Relaxed structures: P-6m2 TaN(10-11) on Pnma NiSi(011)

9 cells of TaN(10-11) on 3 of NiSi(011), with [4-51-3] along [11-1]; the film is strained by +0.3% and −2.1% in the plane and +0.7% along its normal. The learned potential PET-MAD placed the film on the substrate, for up to three pairs of terminations. DFT then relaxed up to 6 Å on each side of the interface, with the rest of the substrate held and the rest of the film rigid, and the same atoms of each slab alone.

The interface (63 N, 60 Ni, 60 Si and 63 Ta atoms), relaxed in r2SCAN+rVV10:
246
Lattice="5.109 6.486 0 -10.218 6.486 0 0 0 40.32" pbc="T T F"
Si 0.875 1.439 6.927
Si -3.428 4.678 6.918
Si 1.681 4.678 6.918
Si -4.234 7.925 6.927
Si 0.875 7.925 6.927
Si -3.428 11.164 6.918
Ni -5.11 3.39 7.649
Ni -0.001 3.39 7.649
Ni -5.11 9.876 7.649
Ni -7.664 6.631 7.65
Ni -2.555 6.631 7.65
Ni 2.554 6.631 7.65
Ni -2.623 2.756 7.896
Ni -5.039 5.998 7.889
Ni 0.07 5.998 7.889
Ni -7.732 9.242 7.896
Ni -2.623 9.242 7.896
Ni -5.039 12.484 7.889
Si -0.932 1.446 8.572
Si -6.731 4.692 8.569
Si -1.622 4.692 8.569
Si 3.487 4.692 8.569
Si -6.041 7.932 8.572
Si -0.932 7.932 8.572
Si -4.172 2.918 9.634
Si 0.937 2.918 9.634
Si -8.6 6.159 9.633
Si -3.492 6.159 9.633
Si 1.617 6.159 9.633
Si -4.172 9.404 9.634
Ni -2.502 1.607 10.367
Ni -5.161 4.851 10.368
Ni -0.052 4.851 10.368
Ni -7.611 8.094 10.367
Ni -2.502 8.094 10.367
Ni -5.161 11.337 10.368
Ni 0.027 1.036 10.694
Ni -2.58 4.28 10.698
Ni 2.529 4.28 10.698
Ni -5.082 7.522 10.694
Ni 0.027 7.522 10.694
Ni -2.58 10.766 10.698
Si -0.921 2.966 11.479
Si -6.741 6.21 11.477
Si -1.632 6.21 11.477
Si 3.477 6.21 11.477
Si -6.03 9.451 11.479
Si -0.921 9.451 11.479
Si -4.195 4.574 12.42
Si 0.914 4.574 12.42
Si -8.578 7.817 12.42
Si -3.469 7.817 12.42
Si 1.64 7.817 12.42
Si -4.195 11.06 12.42
Ni -0.041 0.033 13.196
Ni -2.513 3.276 13.196
Ni -5.15 6.519 13.196
Ni -0.041 6.519 13.196
Ni -7.622 9.762 13.196
Ni -2.513 9.762 13.196
Ni 0.041 2.69 13.547
Ni -7.704 5.933 13.547
Ni -2.595 5.933 13.547
Ni 2.513 5.933 13.547
Ni -5.068 9.176 13.547
Ni 0.041 9.176 13.547
Si -1.64 1.392 14.323
Si -6.023 4.635 14.323
Si -0.914 4.635 14.323
Si -6.749 7.878 14.323
Si -1.64 7.878 14.323
Si -6.023 11.121 14.323
Si -3.457 3.012 15.296
Si 1.656 3.027 15.278
Si -9.331 6.245 15.269
Si -4.178 6.251 15.268
Si 0.962 6.258 15.293
Si -3.483 9.484 15.258
Ni -0.026 1.699 16.045
Ni -5.168 8.204 16.007
Ni -7.681 4.936 16.058
Ni -2.498 4.941 16.078
Ni 2.62 4.938 16.11
Ni -0.003 8.188 16.092
Ni -5.073 4.378 16.419
Ni 0.083 4.354 16.392
Ni -7.761 7.634 16.36
Ni -2.592 7.606 16.375
Ni 2.575 7.602 16.424
Ni -5.079 10.825 16.375
Si -6.107 6.334 17.008
Si -1.661 9.552 17.106
Si -1.546 3.039 17.209
Si -0.867 6.285 17.17
Si 4.257 6.283 17.235
Si -6.681 9.519 17.273
Si -3.487 4.486 18.127
Si -4.318 7.863 18.112
Si 0.945 1.462 18.162
Si 1.73 4.614 18.231
Si 1.019 7.783 18.195
Si -3.623 11.04 18.194
Ni -2.609 6.524 18.676
Ni -7.686 6.476 18.801
Ni -0.083 9.68 18.827
Ni -5.162 5.777 18.909
Ni 2.744 6.558 19.02
Ni 0.025 3.341 19.084
Ni -2.669 9.091 19.072
Ni -2.548 2.633 19.249
Ni 0.191 5.894 19.282
Ni -7.713 9.209 19.292
Ni -5.152 9.724 19.318
Ni -4.952 12.591 19.343
Si -0.981 7.762 19.635
Si -1.7 4.741 19.672
Si -6.797 4.523 19.763
Si -6.109 7.641 19.799
Si -0.832 1.489 20.112
Si 3.625 4.787 20.15
Ta 2.221 7.031 21.649
Ta -8.831 7.724 21.598
Ta 1.679 4.103 21.691
Ta -5.519 5.682 21.729
Ta -1.554 6.322 21.731
Ta -0.997 9.288 21.721
Ta -4.296 11.327 21.654
Ta -2.198 3.451 21.793
Ta -4.915 8.521 21.8
N -0.85 1.625 22.009
N 3.685 5.226 22.024
N -4.242 3.883 22.187
N -0.324 4.54 22.248
N -7.603 6.031 22.198
N -3.638 6.762 22.183
N 0.282 7.47 22.229
N -7.059 8.89 22.208
N -3.061 9.631 22.234
Ta 4.474 6.609 23.572
Ta -6.318 10.24 23.632
Ta -0.077 2.994 23.651
Ta -3.473 5.216 23.68
Ta 0.484 5.901 23.679
Ta -6.873 7.372 23.68
Ta -2.88 8.091 23.687
Ta 1.056 8.8 23.681
Ta -2.316 10.978 23.683
N 2.366 7.026 23.944
N -2.18 3.428 24.015
N 1.779 4.149 23.968
N -5.565 5.626 24.02
N -1.606 6.333 24.017
N -9 7.75 23.957
N -5.004 8.509 24.011
N -1.033 9.224 24.018
N -4.446 11.38 23.951
Ta -1.958 1.889 25.573
Ta 2.005 2.625 25.578
Ta -5.364 4.075 25.599
Ta -1.394 4.781 25.594
Ta 2.584 5.505 25.566
Ta -8.786 6.235 25.571
Ta -4.798 6.96 25.6
Ta -0.823 7.672 25.599
Ta -4.236 9.846 25.587
N -0.108 3.029 25.901
N -3.506 5.207 25.915
N 0.469 5.916 25.907
N 4.432 6.637 25.879
N -6.919 7.367 25.907
N -2.939 8.093 25.918
N 1.04 8.802 25.91
N -6.351 10.25 25.895
N -2.375 10.976 25.909
Ta 0.117 1.5 27.5
Ta -3.289 3.662 27.5
Ta 0.684 4.383 27.5
Ta -6.695 5.824 27.5
Ta -2.722 6.545 27.5
Ta 1.252 7.266 27.5
Ta -6.128 8.707 27.5
Ta -2.154 9.428 27.5
Ta -5.56 11.59 27.5
N -1.999 1.912 27.823
N 1.975 2.633 27.823
N -5.405 4.074 27.823
N -1.431 4.795 27.823
N 2.542 5.516 27.823
N -8.811 6.236 27.823
N -4.837 6.957 27.823
N -0.864 7.678 27.823
N -4.27 9.84 27.823
Ta -1.213 3.256 29.41
Ta 2.761 3.977 29.41
Ta -4.619 5.418 29.41
Ta -0.645 6.139 29.41
Ta 3.328 6.859 29.41
Ta -8.025 7.58 29.41
Ta -4.051 8.301 29.41
Ta -0.078 9.021 29.41
Ta -3.484 11.184 29.41
N 0.07 1.509 29.703
N -3.336 3.671 29.703
N 0.638 4.392 29.703
N -6.742 5.833 29.703
N -2.768 6.554 29.703
N 1.205 7.274 29.703
N -6.174 8.716 29.703
N -2.2 9.436 29.703
N -5.606 11.598 29.703
Ta -3.115 2.131 31.328
Ta 0.858 2.852 31.328
Ta -6.521 4.293 31.328
Ta -2.548 5.014 31.328
Ta 1.426 5.735 31.328
Ta -9.927 6.455 31.328
Ta -5.954 7.176 31.328
Ta -1.98 7.897 31.328
Ta -5.386 10.059 31.328
N -1.253 3.264 31.63
N 2.72 3.985 31.63
N -4.659 5.426 31.63
N -0.686 6.147 31.63
N 3.288 6.867 31.63
N -8.065 7.588 31.63
N -4.092 8.309 31.63
N -0.118 9.03 31.63
N -3.524 11.192 31.63
Ta -0.984 1.714 33.22
Ta -4.389 3.876 33.22
Ta -0.416 4.597 33.22
Ta 3.558 5.318 33.22
Ta -7.795 6.038 33.22
Ta -3.822 6.759 33.22
Ta 0.152 7.48 33.22
Ta -7.228 8.921 33.22
Ta -3.254 9.642 33.22
N -3.215 2.148 33.472
N 0.758 2.869 33.472
N -6.621 4.311 33.472
N -2.647 5.031 33.472
N 1.326 5.752 33.472
N -10.027 6.473 33.472
N -6.053 7.193 33.472
N -2.08 7.914 33.472
N -5.486 10.076 33.472

The strained slab of P-6m2 TaN(10-11) alone (63 N and 63 Ta atoms), relaxed in r2SCAN+rVV10:
126
Lattice="5.109 6.486 0 -10.218 6.486 0 0 0 25.6" pbc="T T F"
Ta -2.174 3.439 6.922
Ta 1.8 4.16 6.922
Ta -5.58 5.601 6.922
Ta -1.606 6.322 6.922
Ta 2.367 7.043 6.922
Ta -8.986 7.763 6.922
Ta -5.012 8.484 6.922
Ta -1.039 9.205 6.922
Ta -4.445 11.367 6.922
N -0.822 1.683 7.282
N -4.228 3.845 7.282
N -0.255 4.566 7.282
N 3.719 5.287 7.282
N -7.634 6.007 7.282
N -3.661 6.728 7.282
N 0.313 7.449 7.282
N -7.067 8.89 7.282
N -3.093 9.611 7.282
Ta -0.073 3.03 8.818
Ta -3.479 5.192 8.818
Ta 0.495 5.913 8.818
Ta 4.469 6.634 8.818
Ta -6.885 7.354 8.818
Ta -2.911 8.075 8.818
Ta 1.063 8.796 8.818
Ta -6.317 10.237 8.818
Ta -2.343 10.958 8.818
N -2.181 3.442 9.123
N 1.793 4.163 9.123
N -5.587 5.604 9.123
N -1.613 6.325 9.123
N 2.36 7.045 9.123
N -8.993 7.766 9.123
N -5.019 8.487 9.123
N -1.046 9.207 9.123
N -4.452 11.369 9.123
Ta -1.972 1.904 10.738
Ta 2.002 2.625 10.738
Ta -5.378 4.066 10.738
Ta -1.405 4.787 10.738
Ta 2.569 5.508 10.738
Ta -8.784 6.228 10.738
Ta -4.811 6.949 10.738
Ta -0.837 7.67 10.738
Ta -4.243 9.832 10.738
N -0.11 3.038 11.055
N -3.516 5.2 11.055
N 0.458 5.92 11.055
N 4.431 6.641 11.055
N -6.922 7.362 11.055
N -2.948 8.083 11.055
N 1.025 8.803 11.055
N -6.354 10.245 11.055
N -2.381 10.965 11.055
Ta 0.11 1.497 12.651
Ta -3.296 3.659 12.651
Ta 0.678 4.379 12.651
Ta -6.702 5.821 12.651
Ta -2.728 6.541 12.651
Ta 1.246 7.262 12.651
Ta -6.134 8.703 12.651
Ta -2.16 9.424 12.651
Ta -5.566 11.586 12.651
N -2.006 1.909 12.975
N 1.968 2.629 12.975
N -5.411 4.071 12.975
N -1.438 4.791 12.975
N 2.536 5.512 12.975
N -8.817 6.233 12.975
N -4.844 6.953 12.975
N -0.87 7.674 12.975
N -4.276 9.836 12.975
Ta -1.219 3.252 14.562
Ta 2.754 3.973 14.562
Ta -4.625 5.414 14.562
Ta -0.652 6.135 14.562
Ta 3.322 6.856 14.562
Ta -8.031 7.576 14.562
Ta -4.058 8.297 14.562
Ta -0.084 9.018 14.562
Ta -3.49 11.18 14.562
N 0.064 1.505 14.855
N -3.342 3.667 14.855
N 0.631 4.388 14.855
N -6.748 5.829 14.855
N -2.775 6.55 14.855
N 1.199 7.271 14.855
N -6.181 8.712 14.855
N -2.207 9.432 14.855
N -5.613 11.595 14.855
Ta -3.122 2.127 16.479
Ta 0.852 2.848 16.479
Ta -6.528 4.29 16.479
Ta -2.554 5.01 16.479
Ta 1.42 5.731 16.479
Ta -9.934 6.452 16.479
Ta -5.96 7.172 16.479
Ta -1.986 7.893 16.479
Ta -5.392 10.055 16.479
N -1.26 3.26 16.782
N 2.714 3.981 16.782
N -4.666 5.423 16.782
N -0.692 6.143 16.782
N 3.282 6.864 16.782
N -8.072 7.585 16.782
N -4.098 8.305 16.782
N -0.124 9.026 16.782
N -3.53 11.188 16.782
Ta -0.99 1.711 18.372
Ta -4.396 3.873 18.372
Ta -0.422 4.593 18.372
Ta 3.551 5.314 18.372
Ta -7.802 6.035 18.372
Ta -3.828 6.755 18.372
Ta 0.145 7.476 18.372
Ta -7.234 8.917 18.372
Ta -3.261 9.638 18.372
N -3.221 2.145 18.623
N 0.752 2.866 18.623
N -6.628 4.307 18.623
N -2.654 5.027 18.623
N 1.32 5.748 18.623
N -10.034 6.469 18.623
N -6.06 7.19 18.623
N -2.086 7.91 18.623
N -5.492 10.072 18.623
